Relaxed crystal structures

AuBO3 (C2/c), relaxed in r2SCAN+rVV10:
{"group": "C2/c", "cell": {"a": 9.226, "b": 4.64, "c": 6.958, "beta": 129.09}, "sites": [["Au", "4a", 0, 0, 0], ["B", "4e", 0, 0.5242, 0.25], ["O", "4e", 0, 0.2173, 0.25], ["O", "8f", 0.1133, 0.6548, 0.2156]]}

AuBO3 (P63/mmc), relaxed in r2SCAN+rVV10:
{"group": "P6_3/mmc", "cell": {"a": 6.785, "c": 8.173}, "sites": [["Au", "6g", 0.5, 0, 0], ["B", "6h", 0.1206, 0.2412, 0.25], ["O", "12k", 0.196, 0.392, 0.0987], ["O", "6h", 0.8798, 0.7596, 0.25]]}

AuBO3 (R-3), relaxed in r2SCAN+rVV10:
{"group": "R-3", "cell": {"a": 13.825, "c": 7.521}, "sites": [["Au", "18f", 0.4016, 0.3905, 0.0551], ["B", "18f", 0.1545, 0.2024, 0.0296], ["O", "18f", 0.0602, 0.1778, 0.9289], ["O", "18f", 0.256, 0.3015, 0.9292], ["O", "18f", 0.157, 0.2647, 0.2019]]}

HgGeO3 (R-3), relaxed in r2SCAN+rVV10:
{"group": "R-3", "cell": {"a": 5.147, "c": 15.421}, "sites": [["Hg", "6c", 0, 0, 0.3722], ["Ge", "6c", 0, 0, 0.1617], ["O", "18f", 0.326, 0.0582, 0.2358]]}

TlBO3 (Cmcm), relaxed in r2SCAN+rVV10:
{"group": "Cmcm", "cell": {"a": 3.492, "b": 8.622, "c": 7.876}, "sites": [["Tl", "4a", 0, 0, 0], ["B", "4c", 0, 0.7174, 0.25], ["O", "4c", 0, 0.8766, 0.25], ["O", "8f", 0, 0.6417, 0.0959]]}
